Relaxed point defects in Mg3Nb6O11 (P-3m1)

Each is one defect in a periodic cell, named by the atoms that it adds and removes. Nearby atoms may have rearranged, and its site needn't be the most stable one. Unless it was free, the lattice is the bulk crystal's, which may come from another functional.

One Mg vacancy (Mg8Nb18O33, charge -2), loosely relaxed in r2SCAN:
59
Lattice="6.049 0 -7.4665 -3.0245 5.2386 -7.4665 3.0245 5.2386 7.4665" pbc="T T T"
O 1.495 4.333 -9.829
O 4.564 4.352 -9.829
O 3.017 7.003 -9.838
Nb 3.035 3.638 -8.692
Nb 1.635 6.022 -8.71
Nb 4.394 6.033 -8.701
O 4.538 2.619 -7.469
O 0.001 5.238 -7.469
O 4.537 7.855 -7.468
Nb 4.421 4.431 -6.35
Nb 3.031 6.858 -6.359
Nb 1.62 4.441 -6.347
Nb 6.041 1.608 -6.242
Nb -1.64 4.456 -6.233
Nb 4.671 9.674 -6.229
O 4.511 0.885 -5.11
O 0.027 3.479 -5.109
O 6.044 3.53 -5.106
O -1.495 6.141 -5.109
O 2.993 8.711 -5.111
O 6.058 8.712 -5.099
O 3.019 3.613 -5.02
O 1.616 6.063 -5.022
O 4.439 6.054 -5.024
Mg 3 1.768 -4.305
Mg 0.028 6.999 -4.301
Mg 6.044 6.958 -4.304
Mg 3.026 5.239 -3.751
Mg 0.025 3.468 -3.166
Mg 6.054 3.519 -3.165
Mg 2.994 8.715 -3.168
O 1.617 4.42 -2.475
O 4.435 4.422 -2.472
O 3.024 6.861 -2.475
O 0.006 1.625 -2.45
O 2.992 1.76 -2.362
O 7.66 4.423 -2.444
O 6.054 6.949 -2.362
O 0.026 7.001 -2.357
O 1.408 9.651 -2.446
Nb 1.402 0.795 -1.117
Nb 3.018 3.613 -1.138
Nb 1.626 6.047 -1.144
Nb 4.432 6.038 -1.146
Nb 7.679 6.046 -1.118
Nb -0.007 8.855 -1.107
O 1.491 2.643 -0.016
O 4.509 2.61 0.007
O 6.041 5.209 -0.012
O 0.008 5.266 0.009
O 4.56 7.835 0.013
O 1.542 7.864 -0.012
Nb 1.617 4.438 1.145
Nb 4.422 4.427 1.14
Nb 3.033 6.865 1.135
O 3.025 3.614 2.473
O 1.615 6.055 2.47
O 4.432 6.055 2.47
Mg 3.023 5.237 3.748

One Mg vacancy (Mg8Nb18O33, charge -1, atomic moments summing to 0.9 μB), loosely relaxed in r2SCAN:
59
Lattice="6.049 0 -7.4665 -3.0245 5.2386 -7.4665 3.0245 5.2386 7.4665" pbc="T T T"
O 1.494 4.344 -9.834
O 4.572 4.369 -9.814
O 3.02 7.011 -9.826
Nb 3.027 3.648 -8.693
Nb 1.637 6.018 -8.709
Nb 4.426 6.06 -8.725
O 4.536 2.619 -7.468
O 0 5.238 -7.468
O 1.494 7.847 -7.461
O 4.537 7.858 -7.468
Nb 1.624 4.44 -6.354
Nb 3.033 6.843 -6.362
Nb 4.431 4.419 -6.345
Nb 6.046 1.589 -6.243
Nb -1.637 4.457 -6.227
Nb 4.648 9.655 -6.21
O 4.501 0.868 -5.121
O 0.027 3.492 -5.111
O 6.04 3.506 -5.117
O -1.494 6.132 -5.102
O 2.997 8.688 -5.113
O 6.053 8.703 -5.109
O 3.022 3.608 -5.024
O 4.445 6.041 -5.029
O 1.619 6.057 -5.028
Mg 2.996 1.765 -4.307
Mg 0.035 7.003 -4.309
Mg 6.046 6.953 -4.303
Mg 3.026 5.235 -3.749
Mg 0.028 3.472 -3.163
Mg 6.051 3.523 -3.167
Mg 2.99 8.712 -3.161
O 1.619 4.423 -2.47
O 4.435 4.424 -2.47
O 3.025 6.861 -2.476
O 0.002 1.629 -2.445
O 2.996 1.745 -2.358
O 7.653 4.435 -2.441
O 0.027 7.027 -2.357
O 6.057 6.97 -2.353
O 1.405 9.658 -2.442
Nb 1.4 0.797 -1.116
Nb 3.018 3.606 -1.144
Nb 4.432 6.042 -1.149
Nb 1.627 6.053 -1.148
Nb 7.667 6.057 -1.124
Nb -0.009 8.872 -1.108
O 1.49 2.637 -0.012
O 6.038 5.211 -0.01
O 0.011 5.266 0.008
O 4.558 7.839 0.009
O 1.531 7.867 -0.009
Nb 1.616 4.433 1.146
Nb 4.422 4.423 1.145
Nb 3.03 6.87 1.141
O 3.024 3.615 2.473
O 1.613 6.052 2.468
O 4.43 6.054 2.467
Mg 3.022 5.241 3.747

One Nb vacancy (Mg9Nb17O33, charge +1), loosely relaxed in r2SCAN:
59
Lattice="6.049 0 -7.4665 -3.0245 5.2386 -7.4665 3.0245 5.2386 7.4665" pbc="T T T"
Mg 3.037 5.249 -11.18
O 1.671 4.389 -9.856
O 4.496 4.395 -9.895
O 3.086 6.823 -9.829
Nb 3.117 3.503 -8.59
Nb 4.585 6.026 -8.586
Nb 1.71 5.984 -8.514
O 4.508 2.646 -7.476
O 0.022 5.231 -7.456
O 6.022 5.248 -7.478
O 1.534 7.831 -7.445
O 4.561 7.867 -7.433
Nb 5.981 1.726 -6.322
Nb -1.65 4.48 -6.327
Nb 4.625 9.718 -6.326
Nb 1.6 4.337 -6.181
Nb 3.087 6.913 -6.186
O -0.044 3.536 -5.151
O 6.216 3.397 -5.072
O 2.973 8.73 -5.139
O 4.617 0.843 -4.987
O 2.875 3.592 -5.032
O -1.639 6.072 -5.023
O 1.589 6.054 -4.976
O 4.363 6.159 -5.047
O 6.027 8.87 -5.022
Mg -0.05 7.022 -4.356
Mg 6.023 6.991 -4.38
Mg 3.018 1.753 -4.287
Mg 3.104 5.182 -3.774
Mg 6.062 3.431 -3.161
Mg 0.026 3.483 -3.177
Mg 3.055 8.75 -3.137
O 0.003 1.639 -2.487
O 1.628 4.397 -2.482
O 4.462 4.39 -2.466
O 7.645 4.418 -2.464
O 3.036 6.873 -2.496
O 1.423 9.662 -2.47
O -0.084 6.986 -2.381
O 6.013 7.07 -2.398
O 3.123 1.69 -2.305
Nb 1.406 0.818 -1.163
Nb 4.408 6.038 -1.175
Nb 1.606 6.052 -1.206
Nb 7.634 6.071 -1.197
Nb -0.015 8.874 -1.161
Nb 3.028 3.6 -1.144
O 1.497 2.627 -0.028
O 6.027 5.245 -0.016
O 4.552 7.832 0.008
O 1.5 7.88 -0.027
Nb 1.508 4.445 1.14
Nb 4.384 4.442 1.136
Nb 2.99 6.861 1.109
O 3.006 3.629 2.431
O 1.583 6.072 2.444
O 4.418 6.081 2.432
Mg 3.008 5.237 3.709

One Nb vacancy (Mg9Nb17O33, charge -1), loosely relaxed in r2SCAN:
59
Lattice="6.049 0 -7.4665 -3.0245 5.2386 -7.4665 3.0245 5.2386 7.4665" pbc="T T T"
Mg 3.033 5.245 -11.187
O 1.642 4.394 -9.897
O 4.474 4.403 -9.88
O 3.033 6.849 -9.9
Nb 3.089 3.597 -8.551
Nb 1.659 6.012 -8.572
Nb 4.453 6.019 -8.558
O 1.534 2.616 -7.451
O 4.502 2.563 -7.48
O 0.011 5.236 -7.462
O 4.54 7.852 -7.457
O 1.507 7.831 -7.443
Nb 5.988 1.7 -6.331
Nb -1.64 4.47 -6.329
Nb 4.648 9.688 -6.333
Nb 1.638 4.375 -6.214
Nb 3.087 6.843 -6.246
O 2.996 8.738 -5.161
O 6.206 3.395 -5.095
O -0.029 3.521 -5.13
O 4.62 0.823 -4.993
O 2.853 3.584 -4.971
O -1.623 6.063 -5.01
O 1.58 6.059 -4.995
O 4.362 6.212 -4.956
O 6.05 8.855 -5.009
Mg 3.02 1.76 -4.309
Mg -0.041 7.017 -4.322
Mg 6.02 6.984 -4.332
Mg 3.107 5.196 -3.778
Mg 0.024 3.495 -3.164
Mg 6.056 3.453 -3.192
Mg 3.059 8.732 -3.184
O 0.005 1.637 -2.492
O 1.622 4.418 -2.477
O 4.471 4.402 -2.458
O 7.647 4.402 -2.473
O 3.043 6.89 -2.489
O 1.431 9.652 -2.476
O -0.047 6.983 -2.353
O 6.053 7.049 -2.359
O 3.07 1.71 -2.339
Nb 1.399 0.808 -1.155
Nb 1.627 6.05 -1.182
Nb 4.424 6.055 -1.169
Nb 7.66 6.061 -1.167
Nb -0.006 8.856 -1.163
Nb 3.026 3.611 -1.142
O 0.042 5.297 -0.055
O 1.5 2.623 -0.025
O 6.035 5.234 -0.009
O 1.52 7.886 -0.019
Nb 4.392 4.429 1.136
Nb 1.511 4.454 1.128
Nb 3.006 6.859 1.123
O 3.008 3.62 2.443
O 4.428 6.061 2.446
O 1.589 6.073 2.454
Mg 3.009 5.228 3.713

One O vacancy (Mg9Nb18O32, charge -2), loosely relaxed in r2SCAN:
59
Lattice="6.049 0 -7.4665 -3.0245 5.2386 -7.4665 3.0245 5.2386 7.4665" pbc="T T T"
Mg 3.027 5.236 -11.206
O 1.605 4.42 -9.979
O 3.029 6.876 -9.955
O 4.438 4.41 -9.929
Nb 2.998 3.625 -8.599
Nb 1.575 6.025 -8.604
Nb 4.395 6.045 -8.62
O 4.541 2.616 -7.473
O 6.033 5.237 -7.474
O 4.541 7.857 -7.473
Nb 6.085 1.614 -6.341
Nb -1.57 4.45 -6.343
Nb 4.392 4.43 -6.33
Nb 1.574 4.45 -6.337
Nb 3.003 6.847 -6.344
Nb 4.685 9.668 -6.326
O -0.001 3.48 -5.123
O 6.048 3.494 -5.131
O 3.031 8.727 -5.136
O 4.643 0.825 -5.017
O 3.033 3.597 -4.985
O -1.597 6.052 -4.966
O 1.607 6.053 -4.964
O 4.438 6.063 -5.009
O 6.051 8.837 -4.99
Mg 3.038 1.744 -4.315
Mg 0.002 6.982 -4.304
Mg 6.043 6.987 -4.305
Mg 3.026 5.232 -3.74
Mg -0.007 3.49 -3.167
Mg 6.061 3.487 -3.175
Mg 3.029 8.73 -3.178
O -0.002 1.637 -2.496
O 1.596 4.418 -2.483
O 4.462 4.423 -2.488
O 7.666 4.411 -2.472
O 3.03 6.878 -2.478
O 1.425 9.659 -2.519
O 3.031 1.753 -2.359
O 0 6.981 -2.347
O 6.056 6.983 -2.349
Nb 1.627 6.039 -1.153
Nb 4.431 6.036 -1.154
Nb 7.712 6.043 -1.153
Nb 1.456 0.784 -1.144
Nb 3.028 3.632 -1.14
Nb 0.029 8.859 -1.143
O 1.533 2.639 -0.021
O 4.526 2.638 -0.019
O 6.071 5.237 -0.005
O 1.53 7.836 0.005
O 4.523 7.834 0.008
Nb 1.626 4.437 1.14
Nb 4.427 4.435 1.14
Nb 3.027 6.839 1.123
O 3.026 3.595 2.464
O 1.594 6.051 2.475
O 4.459 6.055 2.469
Mg 3.03 5.24 3.726

One O vacancy (Mg9Nb18O32, charge -1, atomic moments summing to 0.8 μB), loosely relaxed in r2SCAN:
59
Lattice="6.049 0 -7.4665 -3.0245 5.2386 -7.4665 3.0245 5.2386 7.4665" pbc="T T T"
Mg 3.028 5.237 -11.206
O 1.605 4.42 -9.965
O 4.438 4.408 -9.928
O 3.036 6.876 -9.949
Nb 3.001 3.621 -8.608
Nb 1.587 6.03 -8.616
Nb 4.402 6.041 -8.621
O 4.541 2.616 -7.472
O 6.038 5.237 -7.474
O 4.541 7.857 -7.473
Nb 6.08 1.618 -6.331
Nb -1.58 4.444 -6.332
Nb 1.587 4.446 -6.327
Nb 4.398 4.434 -6.328
Nb 3.008 6.853 -6.335
Nb 4.678 9.672 -6.324
O 0 3.487 -5.123
O 6.049 3.499 -5.131
O 3.028 8.733 -5.135
O 4.642 0.826 -5.017
O 3.039 3.597 -4.994
O -1.597 6.051 -4.981
O 1.608 6.052 -4.979
O 4.439 6.064 -5.012
O 6.045 8.837 -4.997
Mg 3.036 1.744 -4.316
Mg 0.004 6.981 -4.304
Mg 6.045 6.986 -4.305
Mg 3.027 5.233 -3.74
Mg -0.004 3.49 -3.165
Mg 6.059 3.488 -3.175
Mg 3.028 8.73 -3.178
O -0.009 1.637 -2.487
O 1.601 4.417 -2.476
O 4.458 4.42 -2.479
O 7.665 4.41 -2.469
O 3.03 6.879 -2.473
O 1.424 9.66 -2.504
O 3.03 1.746 -2.359
O 0.003 6.976 -2.347
O 6.054 6.98 -2.349
Nb 1.444 0.788 -1.154
Nb 1.63 6.04 -1.154
Nb 4.43 6.039 -1.156
Nb 7.704 6.04 -1.154
Nb 0.024 8.854 -1.153
Nb 3.028 3.626 -1.146
O 1.519 2.632 -0.025
O 4.538 2.631 -0.023
O 6.066 5.237 -0.005
O 1.517 7.843 0.009
O 4.536 7.84 0.012
Nb 1.626 4.435 1.142
Nb 4.425 4.434 1.14
Nb 3.027 6.845 1.13
O 3.026 3.594 2.459
O 1.598 6.054 2.466
O 4.454 6.057 2.462
Mg 3.028 5.24 3.726

One interstitial Mg atom (Mg10Nb18O33, charge +2), loosely relaxed in r2SCAN:
61
Lattice="6.049 0 -7.4665 -3.0245 5.2386 -7.4665 3.0245 5.2386 7.4665" pbc="T T T"
Mg 2.995 5.195 -11.24
O 1.629 4.388 -9.968
O 4.531 4.416 -10.019
O 3.088 6.894 -10.015
Nb 3.07 3.586 -8.679
Nb 1.646 6.029 -8.671
Nb 4.446 6.016 -8.652
O 4.582 2.558 -7.548
O 0.047 5.211 -7.494
O 4.571 7.816 -7.501
Nb 6.062 1.584 -6.374
Nb 1.698 4.398 -6.385
Nb 4.475 4.389 -6.365
Nb 3.045 6.838 -6.37
Nb -1.602 4.422 -6.337
Nb 4.661 9.63 -6.345
O 3.032 8.704 -5.202
O 4.645 0.79 -5.057
O 3.093 3.574 -5.051
O 1.692 6.005 -5.063
O 4.487 6.032 -5.075
O 6.229 3.392 -5.001
O 0.049 3.667 -4.988
O -1.545 6.071 -4.979
O 6.071 8.824 -5.039
Mg 3.053 1.726 -4.341
Mg 6.066 6.972 -4.343
Mg 0.164 5.537 -3.985
Mg -1.155 7.804 -3.977
Mg 3.08 5.252 -3.796
Mg 3.025 8.702 -3.241
Mg 0 3.229 -3.061
Mg 5.832 3.556 -3.07
O 7.669 4.251 -2.567
O 1.508 4.472 -2.558
O -0.049 6.926 -2.553
O 0.015 1.472 -2.48
O 4.331 4.456 -2.486
O 3.036 6.876 -2.5
O 1.447 9.614 -2.48
O 3.021 1.747 -2.376
O 6.083 6.935 -2.379
Nb 1.446 0.742 -1.164
Nb 2.97 3.62 -1.174
Nb 7.674 5.942 -1.189
Nb 1.633 6.085 -1.187
Nb 4.418 6.062 -1.179
Nb 0.038 8.805 -1.167
O 1.48 2.622 -0.057
O 4.539 2.621 -0.085
O 6.051 5.177 -0.068
O 0.013 5.258 -0.041
O 4.593 7.841 -0.043
O 1.547 7.868 -0.009
Nb 4.426 4.414 1.099
Nb 1.631 4.485 1.105
Nb 3.064 6.881 1.125
O 3.03 3.656 2.404
O 1.647 6.091 2.433
O 4.481 6.056 2.412
Mg 3.099 5.227 3.68

One interstitial Nb atom (Mg9Nb19O33, charge +1), loosely relaxed in r2SCAN:
61
Lattice="6.049 0 -7.4665 -3.0245 5.2386 -7.4665 3.0245 5.2386 7.4665" pbc="T T T"
Mg 3.064 5.208 -11.197
O 3.112 6.829 -9.96
O 1.638 4.373 -9.948
O 4.48 4.38 -9.928
Nb 1.672 6.018 -8.674
Nb 3.029 3.564 -8.611
Nb 4.446 5.967 -8.575
O 0.004 5.22 -7.546
O 4.493 2.57 -7.438
O 6.045 5.217 -7.403
O 4.579 7.811 -7.415
Nb 0.005 7.197 -6.48
Nb 6.003 1.591 -6.347
Nb -1.621 4.39 -6.325
Nb 1.632 4.393 -6.341
Nb 4.41 4.399 -6.289
Nb 3.068 6.841 -6.329
Nb 4.659 9.645 -6.293
O 0.013 3.464 -5.14
O 6.027 3.453 -5.106
O -1.478 6.142 -5.054
O 1.478 6.146 -5.052
O 3.034 8.708 -5.1
O 4.657 0.796 -4.984
O 2.98 3.598 -4.986
O 4.422 6.041 -4.977
O 6.094 8.83 -4.982
Mg 3.027 1.719 -4.355
Mg 6.05 6.96 -4.29
Mg -0.004 6.91 -3.931
Mg 3.012 5.238 -3.72
Mg 0.014 3.43 -3.174
Mg 6.031 3.455 -3.142
Mg 3.037 8.701 -3.134
O -0.056 1.582 -2.495
O 1.592 4.427 -2.486
O 4.437 4.41 -2.481
O 1.402 9.591 -2.459
O 3.027 1.706 -2.419
O 7.648 4.339 -2.441
O 3.005 6.84 -2.428
O 6.027 6.941 -2.336
O 0.031 6.938 -2.115
Nb 1.359 0.778 -1.205
Nb 3.019 3.509 -1.222
Nb 7.639 5.979 -1.158
Nb 1.648 5.985 -1.077
Nb 4.427 5.999 -1.128
Nb 0.003 8.828 -1.089
O 1.284 2.685 -0.187
O 4.767 2.692 -0.197
O 6.057 5.224 0.038
O 4.532 7.824 0.027
O 1.533 7.823 0.051
Nb 1.571 4.356 1.202
Nb 4.475 4.367 1.181
Nb 3.036 6.787 1.185
O 1.59 5.997 2.488
O 4.455 5.993 2.489
O 3.024 3.456 2.578
Mg 3.009 5.173 3.745

One interstitial Nb atom (Mg9Nb19O33, charge +3), loosely relaxed in r2SCAN:
61
Lattice="6.049 0 -7.4665 -3.0245 5.2386 -7.4665 3.0245 5.2386 7.4665" pbc="T T T"
Mg 2.964 5.131 -11.243
O 4.467 4.393 -9.986
O 3.189 6.911 -10.044
O 1.638 4.429 -9.878
Nb 4.519 5.996 -8.657
Nb 1.729 6.113 -8.677
Nb 3.115 3.63 -8.631
O 0.038 5.172 -7.622
O 4.536 2.58 -7.482
O 4.607 7.83 -7.522
Nb 6.025 1.573 -6.374
Nb 3.139 6.84 -6.395
Nb 4.635 9.657 -6.354
Nb -1.625 4.426 -6.342
Nb 4.477 4.39 -6.315
Nb 1.66 4.484 -6.327
O 0.029 3.503 -5.21
O -1.657 5.983 -5.062
O 2.952 8.673 -5.068
O 6.053 8.797 -5.084
O 4.624 0.779 -5.046
O 6.24 3.357 -5.001
O 3.043 3.563 -5.041
O 4.477 6.007 -5.006
O 1.681 6.116 -5.019
Mg 3.04 1.7 -4.32
Mg 6.039 6.992 -4.303
Mg -1.235 7.509 -4.019
Mg 3.055 5.134 -3.771
Nb 1.67 7.838 -3.85
Mg 0.024 3.51 -3.248
Mg 5.903 3.602 -3.082
O 7.669 4.363 -2.568
O 0.123 7.089 -2.62
O 0.002 1.652 -2.501
O 1.629 4.401 -2.485
O 4.365 4.439 -2.469
O 2.995 6.944 -2.492
O 1.485 9.576 -2.522
O 3.068 1.751 -2.357
O 6.05 6.986 -2.344
Mg 3.122 8.801 -1.541
Nb 1.399 0.83 -1.2
Nb 4.429 6.047 -1.186
Nb 7.664 6.032 -1.204
Nb -0.036 8.869 -1.168
Nb 3.007 3.57 -1.147
Nb 1.601 5.968 -1.145
O 1.648 7.931 -0.196
O 6.038 5.227 -0.068
O 4.441 7.962 -0.14
O 1.533 2.572 -0.004
O 4.608 2.645 -0.037
O 0.041 5.183 0.001
Nb 4.44 4.463 1.078
Nb 3.03 6.866 1.131
Nb 1.646 4.417 1.156
O 1.612 6.082 2.424
O 4.44 6.075 2.416
O 3.086 3.552 2.51
Mg 3.02 5.335 3.698

One interstitial Nb atom (Mg9Nb19O33, charge +5), loosely relaxed in r2SCAN:
61
Lattice="6.049 0 -7.4665 -3.0245 5.2386 -7.4665 3.0245 5.2386 7.4665" pbc="T T T"
Mg 2.967 5.127 -11.247
O 4.473 4.401 -9.97
O 3.19 6.918 -10.032
O 1.652 4.448 -9.876
Nb 4.524 6.002 -8.659
Nb 1.727 6.128 -8.686
Nb 3.123 3.624 -8.641
O 0.05 5.157 -7.634
O 4.537 2.583 -7.487
O 4.606 7.829 -7.514
O 1.57 7.874 -7.48
Nb 6.028 1.581 -6.368
Nb 3.148 6.855 -6.392
Nb -1.615 4.423 -6.336
Nb 4.476 4.38 -6.307
Nb 1.65 4.461 -6.334
Nb 4.639 9.656 -6.342
O 0.035 3.491 -5.216
O 4.626 0.781 -5.057
O 3.022 3.565 -5.062
O -1.65 5.983 -5.068
O 6.057 8.799 -5.092
O 6.23 3.366 -5.003
O 4.466 6.001 -5.016
O 1.668 6.115 -4.977
O 2.948 8.671 -5.042
Mg 3.041 1.691 -4.318
Mg 6.038 6.99 -4.31
Mg -1.28 7.499 -3.989
Nb 1.625 7.798 -3.902
Mg 3.066 5.105 -3.768
Mg 0.028 3.511 -3.245
Mg 5.898 3.624 -3.077
O 7.672 4.363 -2.556
O 0.119 7.084 -2.622
O 1.495 9.525 -2.553
O 0.02 1.643 -2.491
O 1.635 4.412 -2.478
O 4.366 4.472 -2.454
O 2.953 6.991 -2.542
O 3.08 1.771 -2.353
O 6.055 6.989 -2.346
Mg 3.133 8.816 -1.566
Nb 1.412 0.847 -1.202
Nb 7.667 6.039 -1.216
Nb 4.449 6.052 -1.18
Nb -0.033 8.863 -1.173
Nb 3.01 3.576 -1.147
Nb 1.583 5.975 -1.148
O 1.641 7.92 -0.19
O 4.438 7.962 -0.157
O 6.025 5.244 -0.07
O 1.54 2.574 0.001
O 0.05 5.183 0.012
Nb 4.461 4.47 1.084
Nb 3.026 6.87 1.14
Nb 1.637 4.41 1.156
O 1.614 6.061 2.415
O 4.435 6.07 2.411
O 3.116 3.523 2.546
Mg 3.019 5.343 3.704

One interstitial Nb atom (Mg9Nb19O33, charge -1), loosely relaxed in r2SCAN:
61
Lattice="6.049 0 -7.4665 -3.0245 5.2386 -7.4665 3.0245 5.2386 7.4665" pbc="T T T"
Mg 3.051 5.205 -11.183
O 1.633 4.359 -9.959
O 3.081 6.84 -9.956
O 4.482 4.39 -9.926
Nb 3.04 3.579 -8.598
Nb 1.64 6.001 -8.647
Nb 4.417 5.982 -8.564
O 0.002 5.017 -7.622
O 4.517 2.581 -7.436
O 6.045 5.229 -7.41
O 4.553 7.828 -7.412
Nb 0.008 6.941 -6.467
Nb 6.034 1.593 -6.346
Nb -1.625 4.402 -6.32
Nb 1.636 4.397 -6.335
Nb 4.413 4.409 -6.288
Nb 3.038 6.834 -6.334
Nb 4.654 9.66 -6.29
O 0.01 3.471 -5.119
O 6.049 3.451 -5.118
O 3.02 8.7 -5.118
O 4.656 0.805 -4.969
O 2.999 3.586 -4.964
O 4.421 6.045 -4.965
O -1.477 6.101 -4.984
O 1.479 6.101 -4.98
O 6.075 8.825 -4.968
Mg 3.026 1.718 -4.318
Mg 6.054 6.958 -4.299
Mg -0.003 6.948 -3.932
Mg 3.011 5.237 -3.724
Mg 0.014 3.442 -3.161
Mg 6.031 3.456 -3.159
Mg 3.035 8.718 -3.16
O -0.028 1.595 -2.497
O 7.647 4.348 -2.459
O 1.579 4.448 -2.488
O 4.454 4.43 -2.496
O 3.003 6.873 -2.453
O 1.391 9.573 -2.489
O 3.029 1.723 -2.376
O 6.055 6.954 -2.352
O -0.004 6.954 -2.122
Nb 1.388 0.762 -1.185
Nb 3.026 3.627 -1.181
Nb 7.668 5.995 -1.153
Nb 1.648 6.023 -1.09
Nb 4.426 6.032 -1.148
Nb -0.013 8.838 -1.08
O 1.38 2.67 -0.167
O 4.678 2.676 -0.172
O 6.056 5.238 0.025
O 4.551 7.814 0.027
O 1.511 7.817 0.053
Nb 1.626 4.409 1.147
Nb 4.428 4.411 1.132
Nb 3.038 6.815 1.164
O 3.027 3.418 2.482
O 1.606 6 2.499
O 4.45 5.998 2.496
Mg 3.016 5.181 3.745

One interstitial Nb atom (Mg9Nb19O33, charge +4, atomic moments summing to 0.9 μB), loosely relaxed in r2SCAN:
61
Lattice="6.049 0 -7.4665 -3.0245 5.2386 -7.4665 3.0245 5.2386 7.4665" pbc="T T T"
Mg 2.967 5.13 -11.246
O 4.471 4.397 -9.976
O 3.189 6.915 -10.038
O 1.648 4.439 -9.875
Nb 4.523 6.002 -8.663
Nb 1.726 6.122 -8.683
Nb 3.12 3.623 -8.64
O 0.047 5.155 -7.633
O 4.532 2.579 -7.484
O 4.604 7.831 -7.519
O 1.575 7.875 -7.491
Nb 6.025 1.575 -6.37
Nb 3.141 6.843 -6.391
Nb -1.621 4.426 -6.339
Nb 4.479 4.383 -6.312
Nb 1.655 4.471 -6.324
Nb 4.638 9.655 -6.346
O 0.028 3.497 -5.21
O 4.622 0.777 -5.053
O 3.033 3.56 -5.059
O -1.657 5.981 -5.062
O 2.954 8.672 -5.063
O 6.054 8.798 -5.089
O 6.231 3.36 -5.003
O 4.477 6.001 -5.018
O 1.687 6.091 -5.015
Mg 3.039 1.694 -4.319
Mg 6.037 6.991 -4.307
Mg -1.248 7.508 -4.011
Nb 1.654 7.842 -3.863
Mg 3.059 5.124 -3.772
Mg 0.027 3.512 -3.247
Mg 5.901 3.612 -3.082
O 7.669 4.365 -2.556
O 0.12 7.092 -2.619
O 0.008 1.648 -2.492
O 1.631 4.405 -2.479
O 4.365 4.453 -2.46
O 3 6.945 -2.495
O 1.489 9.583 -2.517
O 3.072 1.763 -2.356
O 6.056 6.984 -2.346
Mg 3.127 8.804 -1.561
Nb 1.403 0.845 -1.197
Nb 1.593 5.974 -1.153
Nb 4.444 6.042 -1.183
Nb 7.667 6.035 -1.207
Nb -0.034 8.871 -1.169
Nb 3.008 3.573 -1.149
O 1.639 7.923 -0.19
O 4.441 7.956 -0.152
O 6.031 5.23 -0.065
O 1.532 2.578 0
O 0.044 5.184 0.001
Nb 4.446 4.461 1.088
Nb 3.029 6.87 1.135
Nb 1.639 4.414 1.158
O 1.61 6.074 2.414
O 4.437 6.074 2.411
O 3.077 3.559 2.514
Mg 3.017 5.341 3.7

One interstitial O atom (Mg9Nb18O34, charge +2), loosely relaxed in r2SCAN:
61
Lattice="6.049 0 -7.4665 -3.0245 5.2386 -7.4665 3.0245 5.2386 7.4665" pbc="T T T"
Mg 3.061 5.247 -11.171
O 4.46 4.421 -9.911
O 1.596 4.472 -9.921
O 3.075 6.874 -9.89
Nb 2.991 3.608 -8.632
Nb 1.659 6.039 -8.594
Nb 4.466 6.022 -8.592
O 4.543 2.56 -7.518
O 1.574 7.859 -7.45
O 0.045 5.239 -7.445
O 4.579 7.826 -7.406
Nb 6.125 1.618 -6.271
Nb -1.552 4.425 -6.271
Nb 1.648 4.417 -6.286
Nb 4.431 4.355 -6.329
Nb 3.055 6.833 -6.316
Nb 4.702 9.651 -6.275
O 6.088 3.389 -5.121
O 0.008 3.48 -5.105
O 3.142 8.752 -5.135
O 4.671 0.813 -4.986
O 3.027 3.551 -4.999
O 1.625 6.04 -4.992
O 4.447 5.965 -5.026
O -1.545 6.058 -4.954
O 6.093 8.865 -4.979
Mg 6.03 6.972 -4.585
Mg 3.049 1.715 -4.269
Mg 0.057 6.995 -4.257
Mg 3.031 5.201 -3.728
Mg 3.061 8.718 -3.162
Mg 0.01 3.476 -3.136
Mg 6.066 3.474 -3.145
O 5.834 7.119 -2.673
O 4.457 4.41 -2.454
O 2.97 6.862 -2.468
O -0.071 1.627 -2.403
O 1.617 4.379 -2.439
O 7.618 4.475 -2.387
O 1.446 9.665 -2.449
O 3.009 1.696 -2.278
O 0.036 7.05 -2.262
Nb 7.162 6.318 -1.501
Nb 4.398 6.072 -1.179
Nb 1.466 0.791 -1.139
Nb 3.057 3.6 -1.124
Nb 1.646 6.009 -1.132
Nb 0.039 8.815 -1.101
O 8.638 5.524 -0.379
O 1.567 2.593 0.013
O 0.022 5.193 0.035
O 6.071 5.271 -0.042
O 1.525 7.824 0.044
O 4.479 7.881 -0.022
Nb 1.672 4.399 1.171
Nb 4.474 4.44 1.158
Nb 3.043 6.847 1.168
O 3.092 3.601 2.489
O 1.631 6.024 2.484
O 4.47 6.062 2.477
Mg 3.042 5.239 3.762

One interstitial O atom (Mg9Nb18O34, charge +4), loosely relaxed in r2SCAN:
61
Lattice="6.049 0 -7.4665 -3.0245 5.2386 -7.4665 3.0245 5.2386 7.4665" pbc="T T T"
Mg 3.043 5.227 -11.195
O 1.598 4.42 -9.913
O 4.428 4.444 -9.898
O 2.986 6.876 -9.921
Nb 3.004 3.621 -8.62
Nb 1.601 6.051 -8.608
Nb 4.401 6.073 -8.612
O 4.532 2.643 -7.482
O 6.031 5.265 -7.466
O 1.535 2.611 -7.441
O -0.01 5.204 -7.423
O 4.558 7.885 -7.424
O -2.638 4.974 -7.089
Nb 5.991 1.686 -6.338
Nb 1.654 4.404 -6.263
Nb 4.416 4.473 -6.3
Nb 2.996 6.883 -6.295
Nb 4.553 9.688 -6.297
Nb -1.142 4.202 -6.019
O 6.005 3.424 -5.177
O -1.568 5.99 -5.068
O 3.05 8.792 -5.147
O 6.138 8.864 -5.053
O 4.646 0.811 -5.012
O 3.08 3.609 -4.987
O 1.595 6.068 -4.998
O 4.426 6.093 -5.004
O 0.16 3.39 -4.818
Mg 3.002 1.759 -4.28
Mg -0.012 7.003 -4.298
Mg 6.04 7.01 -4.309
Mg 3.013 5.262 -3.71
Mg 5.985 3.479 -3.185
Mg 3.019 8.742 -3.151
Mg 0.017 3.511 -2.902
O -0.035 1.62 -2.457
O 7.601 4.413 -2.481
O 4.419 4.422 -2.438
O 1.608 4.481 -2.402
O 3.018 6.903 -2.434
O 1.396 9.648 -2.39
O 2.91 1.712 -2.309
O 6.056 6.986 -2.335
O -0.035 7.097 -2.321
Nb 1.345 0.848 -1.189
Nb 4.414 6.056 -1.164
Nb 7.595 6.057 -1.173
Nb -0.103 8.863 -1.2
Nb 3.008 3.63 -1.132
Nb 1.609 6.1 -1.124
O 1.479 2.6 0.012
O 4.515 2.623 0.014
O 6.015 5.24 0.008
O 1.549 7.926 0.078
Nb 4.393 4.426 1.166
Nb 1.584 4.454 1.17
Nb 3.068 6.86 1.197
O 2.981 3.61 2.463
O 4.461 6.011 2.48
O 1.594 6.069 2.458
Mg 2.996 5.24 3.718
